Relaxed structures from a DFT study of HNMe2 adsorbed on amorphous InGaZnO4 with 6.9 OH per nm²

They can include metastable forms and reference structures, such as a clean host or a free molecule. Learned potentials proposed many of the starting structures, and made any amorphous part.

A slab (C2Ga12H21In12NO55Zn12), relaxed in r2SCAN+rVV10 with the first 49 atoms held:
115
Lattice="10.829 0 0 0.3179 10.7511 0 0 0 33" pbc="T T F"
H 6.159 1.301 5.038
H 9.985 6.903 5
O 6.706 1.677 5.732
H 1.831 8.44 5.737
O 10.09 6.826 5.95
H 6.772 5.285 6.134
O 8.868 9.608 6.05
O 2.513 8.651 6.381
H 3.297 10.146 6.561
Zn 3.717 7.121 6.902
Zn 6.086 3.032 7.03
O 6.423 4.947 6.963
O 2.601 5.678 7.016
In 7.698 0.346 7.124
Zn 0.766 6.134 7.088
Ga 9.493 8.29 7.071
O 3.888 10.652 7.162
O 5.386 7.717 7.442
O 4.489 2.702 8.114
O 0.259 7.92 8.051
O 1.716 3.176 8.243
Zn 1.709 9.127 8.236
Ga 4.83 9.322 8.173
O 7.258 2.042 8.269
In 2.622 1.39 8.402
H 9.552 5.044 8.396
O 10.501 5.272 8.447
O 8.415 7.617 8.45
O 6.345 10.305 8.376
In 3.377 4.463 8.578
In 6.727 6.307 8.645
O 9.246 10.389 8.787
O 0.994 0.127 8.881
O 3.435 8.629 9.243
In 5.629 1.426 9.6
O 8.09 4.944 9.619
O 4.987 5.459 9.582
Ga 10.218 0.599 9.681
O 9.913 2.411 9.734
Zn 8.079 2.971 9.749
In 10.23 7.105 9.838
In 7.68 9.351 9.783
In 0.573 3.853 9.89
O 3.678 0.929 10.12
O 2.184 5.177 10.183
Zn 4.381 7.154 10.381
O 6.287 7.765 10.385
O 6.467 2.804 10.964
Zn 2.419 8.977 10.968
O 0.566 8.505 10.878
O 6.584 0.073 10.973
O 1.534 2.365 11.124
O 10.402 5.544 11.214
Zn 5.67 4.57 11.297
Ga 8.68 4.983 11.43
O 8.766 8.325 11.441
O 9.97 0.349 11.524
Ga 2.892 1.196 11.857
O 3.3 7.318 11.908
Ga 7.119 7.542 12.085
Ga 10.28 9.343 12.073
O 8.922 3.314 12.194
O 7.186 5.715 12.22
In 2.308 5.426 12.279
O 3.038 10.113 12.321
In 10.764 2.184 12.476
In 6.53 1.255 12.599
O 4.258 4.599 12.658
O 4.45 1.644 12.858
Zn 4.092 8.631 13.14
O 5.992 8.458 13.208
O 1.651 1.353 13.462
O 0.986 4.059 13.543
Ga 4.713 3.225 13.773
O 1.314 6.581 13.834
O 10.812 9.622 13.819
O 6.593 2.934 14.008
Ga 8.389 3.339 13.988
O 7.402 0.021 14.073
Zn 1.88 10.32 14.184
H 1.841 7.28 14.274
O 9.698 2.082 14.419
O 8.386 7.891 14.426
O 9.11 4.892 14.605
Ga 7.04 9.15 14.564
Zn 9.211 0.29 14.728
O 2.901 8.719 14.73
Ga 0.21 5.322 14.762
In 1.667 2.589 15.105
Zn 10.3 8.4 15.209
O 3.695 3.168 15.304
H 4.175 6.358 15.293
Ga 8.496 6.383 15.501
H 3.354 8.813 15.574
O 10.315 6.669 15.948
O 1.456 0.695 16.022
H 3.997 3.928 16.011
O 0.934 4.243 16.216
O 6.16 9.007 16.157
C 3.869 6.243 16.334
O 9.95 10.011 16.34
H 2.781 6.168 16.376
H 0.663 0.484 16.532
O 7.11 6.21 16.634
H 6.022 9.853 16.591
H 6.709 7.09 16.724
H 5.477 5.127 16.811
N 4.46 5.018 16.875
H 4.191 7.131 16.89
H 0.352 4.194 16.979
H 9.288 9.918 17.029
H 3.001 4.652 18.324
C 4.082 4.787 18.267
H 4.567 3.881 18.632
H 4.364 5.625 18.915

A slab (C2Ga12H21In12NO55Zn12), relaxed in r2SCAN+rVV10 with the first 49 atoms held:
115
Lattice="10.829 0 0 0.3179 10.7511 0 0 0 33" pbc="T T F"
H 6.159 1.301 5.038
H 9.985 6.903 5
O 6.706 1.677 5.732
H 1.831 8.44 5.737
O 10.09 6.826 5.95
H 6.772 5.285 6.134
O 8.868 9.608 6.05
O 2.513 8.651 6.381
H 3.297 10.146 6.561
Zn 3.717 7.121 6.902
Zn 6.086 3.032 7.03
O 6.423 4.947 6.963
O 2.601 5.678 7.016
In 7.698 0.346 7.124
Zn 0.766 6.134 7.088
Ga 9.493 8.29 7.071
O 3.888 10.652 7.162
O 5.386 7.717 7.442
O 4.489 2.702 8.114
O 0.259 7.92 8.051
O 1.716 3.176 8.243
Zn 1.709 9.127 8.236
Ga 4.83 9.322 8.173
O 7.258 2.042 8.269
In 2.622 1.39 8.402
H 9.552 5.044 8.396
O 10.501 5.272 8.447
O 8.415 7.617 8.45
O 6.345 10.305 8.376
In 3.377 4.463 8.578
In 6.727 6.307 8.645
O 9.246 10.389 8.787
O 0.994 0.127 8.881
O 3.435 8.629 9.243
In 5.629 1.426 9.6
O 8.09 4.944 9.619
O 4.987 5.459 9.582
Ga 10.218 0.599 9.681
O 9.913 2.411 9.734
Zn 8.079 2.971 9.749
In 10.23 7.105 9.838
In 7.68 9.351 9.783
In 0.573 3.853 9.89
O 3.678 0.929 10.12
O 2.184 5.177 10.183
Zn 4.381 7.154 10.381
O 6.287 7.765 10.385
O 6.467 2.804 10.964
Zn 2.419 8.977 10.968
O 6.615 0.113 10.942
O 0.58 8.468 10.938
O 1.534 2.392 11.219
O 10.406 5.525 11.214
Zn 5.698 4.602 11.275
Ga 8.677 4.977 11.435
O 8.797 8.321 11.369
O 10.031 0.324 11.547
Ga 2.901 1.25 11.835
O 3.271 7.339 11.891
Ga 10.257 9.308 12.11
O 8.91 3.294 12.204
O 7.168 5.707 12.187
Ga 7.171 7.565 12.179
In 2.295 5.437 12.266
O 2.981 10.185 12.28
In 10.738 2.175 12.532
In 6.479 1.291 12.567
O 4.255 4.651 12.628
O 4.391 1.708 12.901
O 5.933 8.676 13.021
Zn 4.083 8.639 13.089
O 0.95 4.088 13.558
O 1.543 1.333 13.662
Ga 4.734 3.313 13.752
O 1.405 6.582 13.868
O 10.772 9.599 13.899
Zn 1.845 10.219 13.924
O 7.365 0.07 13.964
O 6.569 2.972 14.007
Ga 8.366 3.368 14.001
O 8.121 7.812 13.995
H 1.917 7.289 14.293
O 9.654 2.097 14.486
O 9.099 4.944 14.532
Ga 6.98 9.217 14.465
Zn 9.131 0.3 14.69
Ga 0.165 5.414 14.727
O 2.991 8.839 14.738
In 1.568 2.698 15.176
O 3.672 3.355 15.296
Ga 8.423 6.517 15.269
H 3.659 9.081 15.399
Zn 10.611 8.609 15.618
H 3.75 4.182 15.785
O 10.198 6.791 15.804
O 5.844 9.059 15.897
O 9.035 9.744 16.109
O 0.951 4.46 16.225
O 7.078 6.308 16.437
H 6.518 7.099 16.413
O 1.48 1.221 16.621
H 2.446 7.536 16.645
H 6.117 9.635 16.616
H 1.74 9.845 16.793
H 0.357 4.411 16.98
H 8.966 10.051 17.015
N 1.122 9.1 17.126
H 1.939 1.493 17.421
C 1.897 7.905 17.507
H 1.203 7.13 17.832
H 10.838 10.625 18.033
H 2.599 8.131 18.316
C 0.42 9.653 18.296
H 10.455 8.969 18.601
H 1.109 9.783 19.137
